Relaxed point defects in Ag2SnCdTe4 (I-4)

Each is one defect in a periodic cell, named by the atoms that it adds and removes. Nearby atoms may have rearranged, and its site needn't be the most stable one. Unless it was free, the lattice is the bulk crystal's, which may come from another functional.

One Te vacancy (Ag12Cd6Sn6Te23, charge -2), relaxed in r2SCAN+rVV10:
47
Lattice="3.2327 -9.6982 -6.3765 3.2327 9.6982 -6.3765 9.6982 -3.2327 6.3765" pbc="T T T"
Ag 6.565 -3.473 -9.503
Cd 9.827 -0.1 -9.464
Ag 6.2 3.373 -9.385
Te 7.971 -1.578 -8.027
Te 4.8 1.549 -7.959
Te 4.999 -4.957 -7.814
Ag 9.853 -3.072 -6.529
Ag 3.333 -3.238 -6.43
Ag 3.298 3.341 -6.368
Sn 6.436 0.003 -6.288
Sn 6.205 -6.863 -5.969
Ag 9.652 3.189 -5.989
Te 8.178 -4.891 -5.219
Te 11.35 -1.46 -4.862
Te 4.977 4.976 -4.927
Te 4.848 -1.655 -4.7
Te 8.002 1.564 -4.582
Te 14.453 -5.079 -4.546
Ag 9.607 -6.356 -3.412
Cd 6.682 -3.459 -3.387
Cd 12.757 -3.24 -3.218
Ag 3.257 0.049 -3.189
Ag 9.741 -0.042 -3.098
Cd 6.303 3.347 -3.083
Te 5.275 -5.419 -1.919
Te 7.826 -7.737 -1.726
Te 8.237 4.911 -1.68
Te 11.218 -4.956 -1.597
Te 8.056 -1.672 -1.634
Te 11.329 1.672 -1.619
Te 11.498 -11.261 -1.469
Te 4.76 1.644 -1.533
Te 1.6 -1.354 -1.44
Sn 3.461 -3.334 -0.436
Sn 9.679 -9.481 -0.216
Ag 6.432 0.008 -0.063
Sn 9.691 -3.236 -0.022
Sn 9.65 3.193 0.009
Ag 12.436 6.078 -0.047
Te 4.823 -1.634 1.525
Te 11.392 -1.625 1.497
Te 11.334 -7.993 1.605
Te 8.041 1.564 1.602
Te 8.036 -4.707 1.67
Ag 6.555 -2.936 3.244
Cd 9.87 0.06 3.191
Cd 9.808 -6.257 3.26

One Sn vacancy (Ag12Cd6Sn5Te24, charge -4), relaxed in r2SCAN+rVV10:
47
Lattice="3.2327 -9.6982 -6.3765 3.2327 9.6982 -6.3765 9.6982 -3.2327 6.3765" pbc="T T T"
Ag 6.455 0.001 -12.61
Cd 9.586 -0.243 -9.463
Ag 6.242 3.223 -9.457
Ag 6.677 -3.15 -9.44
Te 4.914 -4.81 -7.964
Te 5.07 1.451 -7.782
Te 7.873 -1.425 -7.746
Ag 9.533 -3.184 -6.513
Ag 3.395 3.146 -6.494
Sn 6.475 -6.524 -6.371
Sn 12.893 -0.002 -6.354
Sn 6.483 6.41 -6.377
Ag 3.333 -3.091 -6.296
Ag 9.635 3.084 -6.239
Te 5.023 -1.392 -5.017
Te 7.909 1.381 -5.015
Te 8.055 -4.865 -4.768
Te 11.212 -1.598 -4.823
Te 4.838 4.866 -4.762
Te 4.826 -8.011 -4.668
Te 14.551 -4.883 -4.633
Cd 6.214 -3.129 -3.318
Ag 3.307 -0.198 -3.298
Ag 9.626 0.185 -3.296
Cd 6.676 3.119 -3.349
Ag 9.687 -6.439 -3.176
Cd 12.95 3.203 -3.166
Ag 9.679 6.45 -3.18
Cd 12.998 -2.938 -3.089
Te 8.132 -1.622 -1.708
Te 4.8 1.601 -1.703
Te 11.305 -11.346 -1.574
Te 8.095 -8.107 -1.637
Te 4.844 -4.923 -1.59
Te 11.311 -4.812 -1.628
Te 11.302 1.559 -1.552
Te 8.067 4.865 -1.559
Te 1.634 -1.579 -1.539
Ag 6.507 0.025 -0.119
Sn 9.682 -3.219 -0.02
Sn 9.758 3.292 0.005
Te 11.37 -8.055 1.516
Te 4.907 -1.619 1.53
Te 8.045 -4.867 1.576
Te 11.371 -1.65 1.577
Te 8.072 1.661 1.566
Cd 9.748 0.007 3.18

One Sn vacancy (Ag12Cd6Sn5Te24, charge -2, atomic moments summing to 1.3 μB), relaxed in r2SCAN+rVV10:
47
Lattice="3.2327 -9.6982 -6.3765 3.2327 9.6982 -6.3765 9.6982 -3.2327 6.3765" pbc="T T T"
Ag 6.475 -0.016 -12.676
Ag 6.601 -3.205 -9.478
Ag 6.365 3.213 -9.461
Cd 9.567 -0.16 -9.414
Te 4.894 -4.825 -7.939
Te 7.843 -1.519 -7.751
Te 5.071 1.507 -7.777
Ag 3.327 3.177 -6.461
Sn 6.488 -6.525 -6.379
Ag 9.599 -3.173 -6.449
Sn 12.914 -0.017 -6.356
Ag 3.301 -3.149 -6.255
Ag 9.605 3.122 -6.245
Te 5.005 -1.4 -5.065
Te 7.891 1.389 -5.053
Te 8.081 -4.875 -4.774
Te 11.268 -1.609 -4.766
Te 4.853 4.867 -4.768
Te 4.827 -8.041 -4.706
Te 14.573 -4.889 -4.69
Cd 6.29 -3.121 -3.353
Ag 3.322 -0.135 -3.332
Ag 9.625 0.157 -3.341
Cd 6.679 3.131 -3.336
Ag 9.685 -6.456 -3.166
Ag 9.679 6.454 -3.197
Cd 13.026 -3.074 -3.046
Te 8.114 -1.58 -1.702
Te 4.823 1.598 -1.703
Te 11.3 -11.355 -1.582
Te 8.091 -8.084 -1.585
Te 4.86 -4.864 -1.593
Te 11.3 -4.857 -1.587
Te 1.67 -1.558 -1.602
Te 11.284 1.573 -1.597
Te 8.072 4.882 -1.566
Ag 6.467 0.006 -0.082
Sn 3.249 -3.235 0.002
Sn 9.676 -3.198 -0.038
Sn 9.725 3.266 0.016
Te 11.37 -8.103 1.586
Te 8.038 -4.833 1.551
Te 4.867 -1.59 1.594
Te 11.359 -1.641 1.574
Te 8.052 1.644 1.578
Cd 9.703 -6.458 3.19
Cd 9.727 0.013 3.195

One Sn vacancy (Ag12Cd6Sn5Te24, charge -3, atomic moments summing to 0.7 μB), relaxed in r2SCAN+rVV10:
47
Lattice="3.2327 -9.6982 -6.3765 3.2327 9.6982 -6.3765 9.6982 -3.2327 6.3765" pbc="T T T"
Ag 6.463 0.003 -12.631
Ag 6.645 -3.181 -9.474
Cd 9.579 -0.183 -9.471
Ag 6.285 3.219 -9.478
Te 4.903 -4.805 -7.955
Te 7.863 -1.461 -7.78
Te 5.067 1.484 -7.794
Ag 9.562 -3.177 -6.455
Sn 6.491 -6.512 -6.387
Sn 12.901 -0.001 -6.356
Ag 3.353 3.165 -6.447
Sn 6.486 6.431 -6.37
Ag 3.325 -3.1 -6.278
Ag 9.64 3.101 -6.254
Te 5.037 -1.384 -5.052
Te 7.918 1.398 -5.028
Te 8.047 -4.845 -4.764
Te 11.234 -1.595 -4.787
Te 4.864 4.848 -4.755
Te 4.83 -8.003 -4.698
Te 14.56 -4.896 -4.67
Cd 6.196 -3.118 -3.315
Ag 3.318 -0.219 -3.314
Ag 9.618 0.168 -3.304
Cd 6.688 3.101 -3.313
Ag 9.682 -6.432 -3.186
Cd 12.952 3.225 -3.167
Ag 9.685 6.452 -3.188
Cd 13.013 -3.024 -3.079
Te 8.123 -1.621 -1.71
Te 4.797 1.586 -1.708
Te 11.304 -11.347 -1.576
Te 8.098 -8.092 -1.627
Te 4.841 -4.909 -1.58
Te 11.302 -4.833 -1.609
Te 11.3 1.558 -1.573
Te 8.066 4.883 -1.556
Te 1.642 -1.571 -1.543
Ag 6.493 0.011 -0.117
Sn 9.677 -3.21 -0.02
Sn 9.734 3.269 0.01
Te 11.366 -8.064 1.54
Te 8.047 -4.856 1.572
Te 11.376 -1.663 1.59
Te 4.895 -1.605 1.558
Te 8.054 1.647 1.572
Cd 9.745 0.008 3.187

One Sn vacancy (Ag12Cd6Sn5Te24, charge -1, atomic moments summing to 0.7 μB), relaxed in r2SCAN+rVV10:
47
Lattice="3.2327 -9.6982 -6.3765 3.2327 9.6982 -6.3765 9.6982 -3.2327 6.3765" pbc="T T T"
Ag 6.478 -0.019 -12.689
Ag 6.597 -3.21 -9.501
Ag 6.359 3.192 -9.477
Cd 9.554 -0.151 -9.403
Te 4.899 -4.82 -7.949
Te 7.825 -1.54 -7.755
Te 5.073 1.514 -7.77
Ag 3.311 3.187 -6.456
Sn 6.493 -6.516 -6.379
Ag 9.604 -3.177 -6.448
Sn 12.922 -0.015 -6.351
Ag 3.303 -3.15 -6.276
Ag 9.604 3.137 -6.279
Te 5.01 -1.401 -5.082
Te 7.909 1.407 -5.053
Te 8.079 -4.854 -4.771
Te 11.263 -1.609 -4.763
Te 4.859 4.847 -4.767
Te 4.827 -8.043 -4.717
Te 14.58 -4.888 -4.699
Cd 6.284 -3.114 -3.328
Ag 3.326 -0.139 -3.338
Ag 9.626 0.147 -3.342
Cd 6.695 3.134 -3.302
Ag 9.673 -6.458 -3.176
Cd 13.033 -3.092 -3.035
Te 8.118 -1.576 -1.694
Te 4.823 1.598 -1.706
Te 11.295 -11.363 -1.581
Te 8.091 -8.083 -1.581
Te 4.841 -4.865 -1.596
Te 11.292 -4.866 -1.593
Te 1.68 -1.552 -1.604
Te 11.276 1.572 -1.6
Te 8.09 4.9 -1.561
Ag 6.452 -0.002 -0.087
Sn 3.249 -3.227 0.016
Sn 9.681 -3.2 -0.028
Sn 9.714 3.259 0.032
Te 8.043 -4.839 1.549
Te 11.379 -8.093 1.591
Te 4.865 -1.581 1.611
Te 11.374 -1.637 1.576
Te 8.039 1.632 1.582
Cd 9.706 -6.455 3.203
Ag 6.456 -3.246 3.16
Cd 9.721 0.009 3.209

One interstitial Te atom (Ag12Cd6Sn6Te25, charge -2), loosely relaxed in r2SCAN+rVV10:
49
Lattice="3.2327 -9.6982 -6.3765 3.2327 9.6982 -6.3765 9.6982 -3.2327 6.3765" pbc="T T T"
Ag 6.594 -3.265 -9.627
Te 4.877 -4.843 -8.139
Te 8.111 -1.57 -8.074
Te 4.978 1.546 -8.012
Ag 9.958 -3.101 -6.672
Sn 6.394 -6.465 -6.473
Sn 6.486 -0.091 -6.359
Ag 9.973 2.817 -5.938
Sn 12.059 0.874 -5.559
Te 8.073 -4.618 -5.224
Te 4.597 -7.984 -5.014
Te 4.872 4.892 -4.96
Te 14.498 -5.051 -4.787
Te 4.802 -1.708 -4.833
Te 11.368 -1.811 -4.725
Te 8.027 1.418 -4.602
Ag 9.677 -6.082 -3.562
Cd 6.296 -9.452 -3.316
Ag 3.276 0.022 -3.309
Cd 6.504 -3.338 -3.238
Cd 6.393 3.293 -3.235
Cd 12.963 -3.377 -3.106
Ag 9.678 -0.351 -3.134
Ag 3.465 -6.464 -2.997
Te 7.425 -7.164 -2.197
Te 9.559 -9.302 -1.858
Te 11.275 1.59 -1.821
Te 11.478 -11.51 -1.661
Te 8.232 4.799 -1.733
Te 11.273 -5.035 -1.589
Te 4.826 1.586 -1.624
Te 7.98 -1.669 -1.46
Te 1.712 -1.429 -1.53
Te 5.107 -4.98 -1.401
Ag 12.989 0.076 -0.25
Sn 3.361 -3.198 -0.14
Sn 9.668 3.056 -0.076
Ag 12.912 -6.674 -0.014
Sn 9.712 -3.325 -0.043
Ag 6.345 -0.001 0.133
Ag 12.806 6.252 0.059
Te 11.468 -1.655 1.344
Te 8.191 -4.878 1.662
Te 4.741 -1.632 1.705
Te 8.032 1.608 1.668
Te 11.499 -8.221 1.769
Ag 6.559 -3.203 3.077
Cd 9.803 -0.214 3.088
Cd 10.001 -6.421 3.239

One interstitial Te atom (Ag12Cd6Sn6Te25, charge -1, atomic moments summing to 0.7 μB), loosely relaxed in r2SCAN+rVV10:
49
Lattice="3.2327 -9.6982 -6.3765 3.2327 9.6982 -6.3765 9.6982 -3.2327 6.3765" pbc="T T T"
Ag 6.518 -3.294 -9.618
Te 4.826 -4.835 -8.099
Te 8.053 -1.612 -8.07
Te 4.982 1.569 -7.999
Ag 9.882 -3.079 -6.608
Sn 6.42 -6.44 -6.494
Sn 6.473 -0.097 -6.35
Ag 10.035 2.795 -6.016
Sn 12.122 0.872 -5.664
Te 8.108 -4.683 -5.135
Te 4.586 -7.903 -5.004
Te 4.851 4.892 -4.92
Te 14.507 -4.992 -4.789
Te 4.806 -1.729 -4.819
Te 11.314 -1.699 -4.726
Te 8.055 1.437 -4.644
Ag 9.707 -6.22 -3.495
Cd 6.192 -9.573 -3.406
Ag 3.278 -0.001 -3.301
Cd 6.493 -3.373 -3.217
Cd 6.419 3.279 -3.247
Cd 12.966 -3.291 -3.144
Ag 9.618 -0.298 -3.088
Ag 3.469 -6.424 -2.95
Te 7.419 -7.346 -2.251
Te 9.673 -9.367 -1.887
Te 11.268 1.594 -1.792
Te 8.176 4.844 -1.702
Te 11.282 -4.981 -1.632
Te 4.819 1.595 -1.645
Te 7.956 -1.683 -1.456
Te 1.736 -1.434 -1.504
Te 5.101 -4.986 -1.324
Ag 12.995 0.082 -0.234
Sn 9.714 -3.311 -0.05
Sn 3.342 -3.204 -0.076
Sn 9.695 3.139 -0.104
Ag 12.842 -6.626 -0.007
Ag 6.355 0.043 0.1
Ag 12.854 6.306 0.09
Te 11.497 -1.681 1.334
Te 8.111 1.614 1.589
Te 8.203 -4.903 1.65
Te 4.791 -1.611 1.693
Te 11.47 -8.193 1.796
Cd 9.852 -0.195 3.038
Ag 6.536 -3.269 3.068
Cd 9.968 -6.406 3.302
Te 8.308 -1.877 4.635

One interstitial Cd atom (Ag12Cd7Sn6Te24, charge +1, atomic moments summing to 0.7 μB), relaxed in r2SCAN+rVV10:
49
Lattice="3.2327 -9.6982 -6.3765 3.2327 9.6982 -6.3765 9.6982 -3.2327 6.3765" pbc="T T T"
Ag 6.511 -3.191 -9.602
Ag 6.504 3.164 -9.478
Te 5.005 -4.809 -7.96
Te 8.017 -1.594 -7.961
Te 4.802 1.71 -7.901
Ag 3.247 -9.615 -6.388
Sn 6.524 -6.521 -6.391
Ag 3.27 -3.341 -6.405
Sn 6.422 0.039 -6.37
Sn 12.912 -0.026 -6.355
Ag 9.707 3.135 -6.356
Ag 9.677 -3.09 -6.315
Te 4.697 -1.542 -4.857
Te 4.85 -8.049 -4.781
Te 8.122 -4.859 -4.834
Te 14.644 -4.762 -4.753
Te 8.077 1.586 -4.759
Te 4.814 4.921 -4.844
Te 11.256 -1.52 -4.689
Cd 6.234 -3.355 -3.431
Cd 6.47 -9.745 -3.229
Cd 12.936 -3.188 -3.165
Cd 6.447 3.295 -3.248
Ag 9.652 6.453 -3.204
Ag 9.542 -6.437 -3.14
Ag 9.627 0.043 -3.061
Ag 3.349 -0.032 -3.019
Te 11.446 -5.087 -1.752
Te 8.03 -1.813 -1.723
Te 11.236 -11.364 -1.607
Te 8.083 -8.12 -1.593
Te 4.858 -4.91 -1.563
Te 1.621 -1.578 -1.571
Te 4.955 1.595 -1.569
Te 11.268 1.823 -1.634
Te 7.987 4.991 -1.586
Cd 9.682 -0.082 -0.076
Sn 9.732 -3.546 -0.039
Sn 3.274 -3.213 -0.027
Ag 6.63 -0.048 -0.035
Ag 12.773 0.077 0.032
Sn 9.689 3.507 0.007
Te 4.928 -1.615 1.548
Te 11.441 -8.219 1.57
Te 8.137 1.724 1.609
Te 7.956 -4.969 1.687
Te 11.323 -1.66 1.691
Cd 9.916 -6.414 2.996
Cd 9.734 0.025 3.382

One interstitial Sn atom (Ag12Cd6Sn7Te24, charge +2), relaxed in r2SCAN+rVV10:
49
Lattice="3.2327 -9.6982 -6.3765 3.2327 9.6982 -6.3765 9.6982 -3.2327 6.3765" pbc="T T T"
Ag 6.456 -3.204 -9.561
Te 8.07 -1.652 -8.022
Te 4.953 1.553 -8.041
Te 4.822 -4.811 -7.918
Sn 6.459 -6.476 -6.363
Sn 6.494 -0.072 -6.392
Sn 12.847 -0.027 -6.376
Ag 9.631 -3.18 -6.332
Ag 3.684 2.628 -5.924
Te 14.51 -4.841 -4.858
Te 4.773 -8.039 -4.818
Te 8.104 -4.886 -4.8
Te 4.813 -1.63 -4.824
Te 8.136 1.549 -4.827
Te 4.954 4.867 -4.781
Te 11.241 -1.597 -4.747
Cd 6.431 -9.682 -3.263
Ag 9.646 -6.489 -3.199
Ag 3.219 -6.432 -3.219
Cd 6.453 -3.26 -3.218
Cd 12.866 -3.249 -3.17
Ag 3.31 -0.056 -3.197
Ag 9.706 0.015 -3.142
Cd 6.52 3.066 -3.142
Te 1.604 -1.576 -1.659
Te 7.927 5.059 -1.744
Te 11.16 -11.439 -1.567
Te 8.075 -8.092 -1.635
Te 4.821 -4.909 -1.629
Te 11.25 -4.922 -1.618
Te 8.082 -1.593 -1.635
Te 4.788 1.562 -1.576
Te 11.199 1.746 -1.604
Sn 9.477 3.466 -0.153
Sn 9.624 -3.289 -0.088
Sn 3.256 -3.194 -0.144
Ag 6.459 -6.503 -0.048
Ag 12.839 -6.462 0.043
Ag 0.016 0.003 -0.029
Ag 6.507 0.003 -0.026
Sn 11.571 1.411 1.397
Te 7.995 -4.836 1.54
Te 4.825 -1.605 1.498
Te 8.033 1.712 1.534
Te 11.293 -8.154 1.565
Te 11.197 -1.769 1.7
Ag 6.411 -3.193 3.043
Cd 9.708 -6.433 3.078
Cd 9.496 -0.01 3.359

Te in place of one Ag atom (Ag11Cd6Sn6Te25, charge +3), relaxed in r2SCAN+rVV10:
48
Lattice="3.2327 -9.6982 -6.3765 3.2327 9.6982 -6.3765 9.6982 -3.2327 6.3765" pbc="T T T"
Ag 6.444 -3.224 -9.566
Te 6.442 3.216 -9.59
Cd 9.788 -0.077 -9.433
Te 4.856 -4.823 -8.004
Te 8.059 -1.701 -7.967
Te 4.745 1.51 -7.848
Sn 6.532 -6.369 -6.448
Ag 9.73 -3.261 -6.367
Ag 3.345 -3.16 -6.431
Sn 12.902 -0.105 -6.443
Sn 6.579 -0.06 -6.31
Ag 9.769 3.173 -6.308
Sn 6.353 6.5 -6.276
Te 4.933 -8.211 -4.902
Te 8.138 -4.879 -4.764
Te 14.579 -4.902 -4.804
Te 11.238 -1.555 -4.781
Te 4.799 -1.534 -4.758
Te 8.115 1.621 -4.754
Te 4.787 4.844 -4.733
Cd 12.848 -3.309 -3.329
Cd 6.515 -3.177 -3.284
Ag 9.731 -6.457 -3.189
Ag 9.64 -0.009 -3.161
Ag 3.23 0.055 -3.17
Ag 9.662 6.468 -3.185
Cd 6.461 3.226 -3.145
Cd 12.837 3.293 -3.089
Te 11.316 -11.356 -1.654
Te 8.154 -8.031 -1.584
Te 11.296 -4.875 -1.584
Te 1.666 -1.57 -1.609
Te 8.081 -1.605 -1.57
Te 4.821 1.575 -1.563
Te 11.256 1.56 -1.605
Te 8.111 4.871 -1.593
Te 4.915 -4.817 -1.472
Ag 12.862 6.419 -0.055
Sn 9.707 -3.225 0
Ag 6.488 0.009 0.015
Ag 12.882 0.063 0.038
Sn 9.684 3.219 -0.016
Te 11.245 -7.923 1.43
Te 8.043 -4.801 1.593
Te 4.885 -1.636 1.568
Te 11.36 -1.645 1.58
Te 8.045 1.653 1.582
Cd 9.7 0.013 3.117

Te in place of one Ag atom (Ag11Cd6Sn6Te25, charge +1), loosely relaxed in r2SCAN+rVV10:
48
Lattice="3.2327 -9.6982 -6.3765 3.2327 9.6982 -6.3765 9.6982 -3.2327 6.3765" pbc="T T T"
Ag 6.585 -3.308 -9.653
Ag 6.417 3.32 -9.484
Te 4.915 -4.768 -7.985
Te 8.026 -1.639 -8.028
Te 4.888 1.608 -7.998
Sn 6.616 -6.388 -6.487
Ag 9.712 -3.2 -6.476
Ag 3.253 -3.203 -6.377
Sn 6.458 -0.027 -6.38
Ag 9.712 3.273 -6.223
Te 15.518 -2.637 -6.069
Te 11.304 -1.615 -4.866
Te 4.872 4.783 -4.858
Te 8.197 -4.823 -4.826
Te 4.82 -1.595 -4.761
Te 8.142 1.509 -4.787
Te 4.948 -7.825 -4.745
Te 14.403 -5.08 -4.735
Cd 6.478 3.151 -3.252
Cd 6.465 -9.738 -3.226
Ag 9.686 -6.454 -3.19
Cd 6.513 -3.227 -3.219
Cd 12.883 -3.215 -3.175
Ag 9.727 -0.101 -3.212
Ag 9.654 6.378 -3.211
Ag 3.182 -0.159 -3.048
Te 11.042 -11.015 -1.82
Te 11.311 1.516 -1.653
Te 7.969 -7.935 -1.631
Te 4.963 -4.939 -1.601
Te 11.273 -4.885 -1.587
Te 8.125 -1.609 -1.568
Te 4.85 1.529 -1.626
Te 8.082 4.81 -1.623
Te 1.658 -1.633 -1.328
Sn 9.626 3.078 -0.116
Sn 9.545 -9.492 0.031
Sn 3.329 -3.346 -0.043
Sn 9.689 -3.263 0.022
Ag 12.912 -0.069 -0.018
Ag 6.464 -0.048 0.018
Te 11.356 -8.068 1.583
Te 11.432 -1.764 1.602
Te 4.875 -1.682 1.594
Te 8.024 1.598 1.614
Te 8.135 -4.85 1.693
Cd 9.928 0.072 3.018
Cd 9.833 -6.437 3.315

Ag in place of one Te atom (Ag13Cd6Sn6Te23, charge +1), relaxed in r2SCAN+rVV10:
48
Lattice="3.2327 -9.6982 -6.3765 3.2327 9.6982 -6.3765 9.6982 -3.2327 6.3765" pbc="T T T"
Ag 6.432 -3.352 -9.507
Cd 9.801 -0.113 -9.275
Ag 6.038 3.593 -9.19
Te 7.959 -1.659 -7.964
Te 4.809 1.555 -7.967
Te 4.959 -4.949 -7.85
Ag 9.661 -3.25 -6.394
Ag 3.328 -3.231 -6.44
Sn 6.461 6.363 -6.381
Sn 6.461 0.039 -6.323
Sn 12.933 0.013 -6.304
Sn 6.28 -6.81 -6.168
Te 8.022 -4.957 -4.909
Te 4.831 -1.59 -4.789
Te 11.248 -1.592 -4.793
Te 8.175 1.606 -4.8
Te 4.801 4.849 -4.78
Te 14.572 -4.94 -4.713
Ag 9.695 -6.366 -3.292
Cd 6.545 -3.246 -3.287
Cd 12.859 -3.28 -3.231
Ag 9.726 0.021 -3.152
Ag 3.348 0.097 -3.208
Cd 6.554 3.281 -3.226
Te 11.327 -11.232 -1.577
Te 8.202 -8 -1.605
Te 4.899 -4.875 -1.622
Te 11.282 -4.917 -1.583
Te 8.132 -1.614 -1.626
Te 1.742 -1.534 -1.584
Te 11.324 1.626 -1.586
Te 4.899 1.707 -1.629
Te 8.15 4.95 -1.615
Ag 12.684 6.241 -0.184
Ag 6.55 0.077 -0.109
Ag 6.534 -6.463 0.009
Sn 9.737 -3.212 -0.022
Ag 12.92 -0.039 0.009
Sn 9.694 3.255 -0.025
Ag 2.595 0.229 0.618
Te 4.802 -1.51 1.48
Te 11.331 -7.974 1.573
Te 7.98 -4.681 1.585
Te 11.332 -1.639 1.625
Te 8.063 1.673 1.571
Cd 9.596 -6.349 3.156
Ag 6.437 -3.044 3.203
Cd 9.761 0.113 3.18

Ag in place of one Te atom (Ag13Cd6Sn6Te23, charge -1), loosely relaxed in r2SCAN+rVV10:
48
Lattice="3.2327 -9.6982 -6.3765 3.2327 9.6982 -6.3765 9.6982 -3.2327 6.3765" pbc="T T T"
Ag 6.619 -3.083 -9.666
Cd 9.043 0.314 -9.714
Ag 6.376 3.211 -9.297
Te 4.996 -4.661 -8.121
Te 8.147 -1.684 -7.871
Te 4.834 1.506 -7.857
Sn 6.178 -6.582 -6.351
Ag 3.352 -3.26 -6.423
Ag 9.817 -3.343 -6.373
Sn 12.918 0.002 -6.374
Sn 6.513 -0.097 -6.304
Ag 3.221 3.188 -6.323
Ag 4.238 -7.979 -4.958
Te 8.069 -4.926 -4.921
Te 14.538 -4.853 -4.797
Te 11.284 -1.602 -4.756
Te 8.15 1.596 -4.803
Te 4.87 4.871 -4.82
Te 4.828 -1.624 -4.719
Ag 9.6 -6.417 -3.21
Cd 6.6 -3.275 -3.246
Cd 12.875 -3.281 -3.154
Ag 3.383 0.129 -3.172
Cd 6.506 3.239 -3.175
Ag 9.697 0.005 -3.134
Te 8.075 -8.23 -1.766
Te 8.254 4.897 -1.673
Te 11.439 -11.22 -1.565
Te 4.933 -4.888 -1.576
Te 11.255 -4.944 -1.552
Te 1.811 -1.579 -1.599
Te 11.378 1.598 -1.616
Te 8.085 -1.583 -1.529
Te 4.888 1.692 -1.534
Ag 12.807 6.234 -0.209
Ag 6.629 -6.581 -0.056
Sn 9.711 -3.241 0.014
Sn 9.716 3.191 -0.023
Sn 3.355 -3.238 0.051
Ag 6.329 -0.096 0.066
Te 7.978 1.664 1.529
Te 11.517 -8.203 1.575
Te 8.097 -4.861 1.625
Te 11.31 -1.648 1.661
Te 4.671 -1.51 1.796
Ag 6.575 -3.065 3.14
Cd 9.756 0.216 3.147
Cd 9.871 -6.48 3.167

Ag in place of one Te atom (Ag13Cd6Sn6Te23, charge -3), relaxed in r2SCAN+rVV10:
48
Lattice="3.2327 -9.6982 -6.3765 3.2327 9.6982 -6.3765 9.6982 -3.2327 6.3765" pbc="T T T"
Ag 6.789 -3.241 -9.473
Ag 6.563 3.02 -9.541
Te 8.243 -1.402 -8.113
Te 5.053 -4.817 -8.021
Te 4.879 1.536 -7.875
Ag 9.835 -3.068 -6.502
Ag 3.287 -3.368 -6.415
Ag 3.277 3.267 -6.381
Sn 6.35 -6.752 -6.287
Sn 6.535 -0.117 -6.338
Ag 3.835 -7.919 -5.573
Te 8.184 -4.823 -5.117
Te 4.959 4.887 -4.871
Te 4.896 -1.736 -4.774
Te 11.413 -1.526 -4.824
Te 8.192 1.531 -4.779
Te 14.459 -5.129 -4.586
Cd 5.292 -8.653 -3.411
Ag 9.522 -6.413 -3.285
Cd 6.645 -3.441 -3.259
Ag 3.434 0.051 -3.256
Cd 12.882 -3.226 -3.186
Cd 6.568 3.252 -3.214
Ag 9.708 -0.135 -3.132
Te 7.672 -7.979 -1.98
Te 5.018 -5.065 -1.587
Te 11.268 -4.991 -1.605
Te 5.02 1.581 -1.617
Te 11.318 1.592 -1.62
Te 8.268 4.901 -1.629
Te 8.06 -1.674 -1.507
Te 1.895 -1.527 -1.505
Te 11.7 -11.424 -1.414
Sn 9.721 -9.501 -0.272
Ag 12.705 5.76 -0.086
Sn 9.747 -3.304 0.004
Sn 3.545 -3.244 0.015
Sn 9.617 3.091 0.045
Ag 6.715 -6.509 0.16
Ag 6.288 -0.219 0.158
Te 11.415 -1.674 1.549
Te 11.492 -8.147 1.733
Te 7.96 1.506 1.66
Te 8.161 -4.798 1.754
Te 4.578 -1.47 1.924
Ag 6.566 -2.961 3.204
Cd 9.842 0.031 3.193
Cd 9.935 -6.445 3.308

Ag in place of one Te atom (Ag13Cd6Sn6Te23, charge -2, atomic moments summing to 0.6 μB), relaxed in r2SCAN+rVV10:
48
Lattice="3.2327 -9.6982 -6.3765 3.2327 9.6982 -6.3765 9.6982 -3.2327 6.3765" pbc="T T T"
Ag 6.756 -3.19 -9.512
Ag 6.565 3.031 -9.418
Te 8.247 -1.411 -8.105
Te 5.05 -4.761 -8.048
Te 4.851 1.527 -7.86
Ag 9.766 -3.169 -6.521
Ag 3.316 -3.325 -6.416
Sn 6.303 -6.731 -6.334
Sn 6.552 -0.105 -6.344
Ag 3.247 3.234 -6.34
Ag 3.813 -7.762 -5.526
Te 8.125 -4.884 -5.048
Te 4.903 -1.7 -4.777
Te 11.319 -1.652 -4.775
Te 8.211 1.551 -4.802
Te 4.936 4.849 -4.82
Te 14.534 -5.05 -4.68
Cd 5.332 -8.627 -3.349
Ag 9.566 -6.419 -3.267
Cd 6.632 -3.376 -3.245
Cd 12.909 -3.29 -3.166
Ag 3.422 0.024 -3.217
Cd 6.571 3.201 -3.195
Ag 9.707 -0.091 -3.133
Te 7.87 -8.138 -1.947
Te 4.956 -4.958 -1.571
Te 11.271 -4.996 -1.589
Te 4.991 1.571 -1.591
Te 11.352 1.572 -1.623
Te 8.256 4.895 -1.648
Te 8.087 -1.652 -1.505
Te 1.885 -1.612 -1.542
Te 11.593 -11.294 -1.448
Ag 12.733 5.928 -0.19
Sn 9.646 -9.599 -0.079
Ag 6.685 -6.548 -0.011
Sn 9.751 -3.296 0.015
Sn 9.676 3.136 -0.004
Sn 3.486 -3.247 0.109
Ag 6.338 -0.196 0.153
Te 11.393 -1.692 1.611
Te 7.995 1.581 1.593
Te 11.563 -8.218 1.675
Te 8.158 -4.872 1.687
Te 4.631 -1.476 1.916
Cd 9.934 -6.513 3.237
Ag 6.597 -3.055 3.171
Cd 9.831 0.114 3.154
